Relaxed point defects in Ge2NaLi3CdTeSe6 (Cc)

Each is one defect in a periodic cell, named by the atoms that it adds and removes. Nearby atoms may have rearranged, and its site needn't be the most stable one. Unless it was free, the lattice is the bulk crystal's, which may come from another functional.

Cd in place of one Li atom (Cd9Ge16Li23Na8Se48Te8, charge +1), relaxed in r2SCAN+rVV10:
112
Lattice="1.1663 7.0114 -11.0111 1.1663 -7.0114 -11.0111 -18.764 0 0.3325" pbc="T T T"
Te -5.239 -1.141 -20.08
Li -4.67 1.558 -19.382
Na -10.43 -1.164 -18.906
Se -16.247 -1.154 -18.225
Li -6.052 -2.352 -17.588
Se -3.05 1.04 -17.563
Li -15.464 1.127 -17.519
Se -12.454 -2.448 -17.394
Li -2.29 -1.316 -17.163
Se 1.241 2.479 -17.25
Se -8.169 -1.026 -17.066
Li -11.632 2.213 -16.989
Ge 1.736 -2.319 -16.667
Ge -7.631 1.195 -16.489
Se -4.134 -2.513 -15.948
Se -13.544 0.969 -15.857
Se -0.167 -1.299 -15.774
Ge -3.699 2.212 -15.685
Se -9.531 2.244 -15.613
Ge -13.086 -1.343 -15.476
Cd 0.148 1.274 -15.188
Cd -9.135 -2.235 -14.929
Te -5.828 1.12 -14.578
Te -15.234 -2.395 -14.407
Se -2.091 1.886 -13.974
Li -5.266 -1.577 -13.873
Se -11.463 -1.624 -13.795
Li -14.651 -5.093 -13.703
Cd -14.68 2.052 -13.719
Na -1.67 -2.353 -13.58
Na -1.67 4.663 -13.583
Na -10.885 1.111 -13.401
Se -7.439 -2.386 -12.854
Se -7.434 4.62 -12.848
Se -16.902 1.042 -12.707
Li -6.641 -4.664 -12.086
Se -3.648 -1.045 -12.064
Li -6.618 2.349 -12.09
Se -3.646 5.965 -12.066
Se -13.028 -4.566 -11.909
Li -16.016 -1.217 -11.899
Li -16.051 5.902 -11.853
Se -12.881 2.421 -11.841
Se 0.638 4.509 -11.758
Li -2.862 -5.716 -11.652
Se 0.621 -2.502 -11.743
Li -2.866 1.295 -11.654
Se -8.748 -6.003 -11.559
Li -12.217 -2.237 -11.472
Se -8.712 1.014 -11.531
Li -12.225 4.854 -11.477
Ge 1.147 -4.723 -11.153
Ge 1.154 2.3 -11.134
Ge -8.21 -1.218 -10.959
Ge -8.22 5.801 -10.966
Se -4.713 -4.512 -10.451
Se -4.708 2.499 -10.447
Se -0.747 -5.755 -10.257
Se -14.09 -1.028 -10.283
Se -0.737 1.249 -10.273
Se -14.1 6.004 -10.274
Ge -4.272 -2.225 -10.181
Ge -4.273 4.789 -10.184
Se -10.119 -2.246 -10.082
Se -10.126 4.761 -10.089
Ge -13.649 -5.727 -10.016
Ge -13.633 1.242 -9.961
Cd -0.373 -1.317 -9.608
Cd -0.377 5.706 -9.617
Cd -9.726 -4.801 -9.419
Cd -9.7 2.219 -9.401
Te -6.398 -1.144 -9.062
Te -15.791 -4.64 -8.929
Te -15.766 2.371 -8.934
Se -2.672 -1.89 -8.466
Se -2.672 5.116 -8.47
Li -5.842 1.559 -8.372
Se -12.055 -5.396 -8.3
Se -12.026 1.596 -8.277
Li -15.246 -1.956 -8.207
Li -15.229 5.072 -8.202
Na -2.244 -4.666 -8.076
Na -2.242 2.341 -8.075
Na -11.589 -1.193 -7.875
Se -8.01 -4.639 -7.357
Se -8.004 2.379 -7.338
Se -17.414 -1.123 -7.206
Li -7.221 -2.362 -6.582
Se -4.227 1.041 -6.557
Se -13.636 -2.48 -6.394
Li -16.601 1.147 -6.424
Li -3.465 -1.306 -6.153
Se 0.053 2.47 -6.239
Se -9.326 -1.021 -6.051
Li -12.812 2.217 -5.968
Ge 0.538 -2.295 -5.672
Ge -8.795 1.198 -5.459
Se -5.305 -2.512 -4.94
Se -1.344 -1.273 -4.762
Se -14.677 1.006 -4.784
Ge -4.86 2.21 -4.672
Se -10.705 2.229 -4.584
Ge -14.199 -1.272 -4.52
Cd -0.957 1.296 -4.102
Cd -10.285 -2.221 -3.913
Te -6.989 1.123 -3.556
Te -16.42 -2.222 -3.402
Se -3.254 1.877 -2.964
Li -6.433 -1.574 -2.861
Se -12.623 -1.637 -2.803
Na -12.17 1.156 -2.388
Se -18.002 1.122 -1.699

Li in place of one Cd atom (Cd7Ge16Li25Na8Se48Te8, charge -1), relaxed in r2SCAN+rVV10:
112
Lattice="1.1663 7.0114 -11.0111 1.1663 -7.0114 -11.0111 -18.764 0 0.3325" pbc="T T T"
Li -4.776 1.589 -19.371
Na -10.418 -1.023 -18.958
Se -16.23 -1.129 -18.227
Li -6.069 -2.347 -17.616
Se -3.099 1.056 -17.585
Li -15.434 1.155 -17.455
Se -12.396 -2.426 -17.439
Li -2.286 -1.283 -17.178
Se 1.214 2.489 -17.245
Se -8.17 -1.017 -17.071
Li -11.646 2.184 -17.049
Ge 1.749 -2.3 -16.67
Ge -7.64 1.221 -16.515
Se -4.133 -2.503 -15.975
Se -0.159 -1.265 -15.788
Se -13.517 1.001 -15.807
Ge -3.715 2.218 -15.688
Se -9.556 2.214 -15.592
Ge -13.046 -1.285 -15.539
Cd 0.22 1.294 -15.111
Cd -9.123 -2.222 -14.926
Te -5.845 1.132 -14.576
Te -15.195 -2.382 -14.447
Se -2.091 1.89 -13.988
Li -5.248 -1.545 -13.891
Se -11.457 -1.615 -13.821
Li -14.637 1.946 -13.723
Na -1.653 -2.342 -13.588
Na -1.654 4.667 -13.576
Na -11.018 1.16 -13.394
Se -7.398 -2.359 -12.881
Se -7.437 4.599 -12.868
Se -16.818 1.133 -12.714
Li -6.687 -4.664 -12.073
Se -3.632 -1.054 -12.067
Li -6.65 2.334 -12.083
Se -3.649 5.959 -12.075
Li -16.026 -1.157 -11.96
Se -13.097 -4.534 -11.942
Se -13.03 2.468 -11.902
Li -15.999 5.877 -11.921
Se 0.625 -2.481 -11.755
Li -2.88 -5.712 -11.661
Li -2.862 1.295 -11.666
Se 0.649 4.53 -11.745
Se -8.749 0.997 -11.564
Se -8.752 -5.991 -11.506
Li -12.185 -2.241 -11.475
Li -12.231 4.822 -11.488
Ge 1.157 -4.702 -11.15
Ge 1.17 2.306 -11.154
Ge -8.266 -1.246 -10.98
Ge -8.23 5.835 -11.014
Se -4.709 2.499 -10.454
Se -4.728 -4.513 -10.443
Se -0.756 -5.735 -10.278
Se -14.102 -1.018 -10.331
Se -0.738 1.274 -10.278
Se -14.078 6.047 -10.286
Ge -4.284 -2.223 -10.182
Ge -4.281 4.793 -10.183
Se -10.067 -2.414 -10.134
Se -10.122 4.777 -10.104
Ge -13.615 -5.682 -10.001
Ge -13.638 1.261 -10.027
Cd -0.366 -1.289 -9.613
Cd -0.361 5.733 -9.614
Li -9.72 -4.857 -9.434
Cd -9.74 2.23 -9.449
Te -6.416 -1.134 -9.09
Te -6.412 5.873 -9.096
Te -15.797 -4.632 -8.927
Te -15.773 2.37 -8.924
Se -2.67 -1.888 -8.475
Se -2.664 5.114 -8.479
Se -12 -5.26 -8.367
Li -5.855 1.55 -8.384
Se -12.031 1.523 -8.312
Li -15.224 -1.939 -8.228
Li -15.203 5.084 -8.225
Na -2.251 -4.668 -8.075
Na -2.238 2.338 -8.08
Na -11.551 -1.287 -7.988
Se -8.132 -4.617 -7.393
Se -8.024 2.376 -7.366
Se -17.409 -1.124 -7.209
Li -7.232 -2.409 -6.61
Se -4.227 1.05 -6.566
Se -13.61 -2.458 -6.406
Li -16.613 1.153 -6.441
Li -3.456 -1.302 -6.158
Se 0.041 2.488 -6.239
Se -9.324 -1.033 -6.062
Li -12.818 2.215 -6.018
Ge 0.579 -2.299 -5.65
Ge -8.815 1.195 -5.484
Se -5.306 -2.501 -4.948
Se -1.332 -1.273 -4.769
Se -14.689 1.011 -4.814
Ge -4.869 2.218 -4.682
Se -10.716 2.236 -4.608
Ge -14.225 -1.273 -4.527
Cd -0.951 1.287 -4.101
Cd -10.313 -2.247 -3.928
Te -7.003 1.139 -3.574
Te -16.369 -2.359 -3.414
Se -3.26 1.891 -2.974
Li -6.45 -1.567 -2.871
Se -12.627 -1.578 -2.81
Li -15.837 1.92 -2.735
Na -12.14 1.202 -2.327
Se -18.005 1.124 -1.698
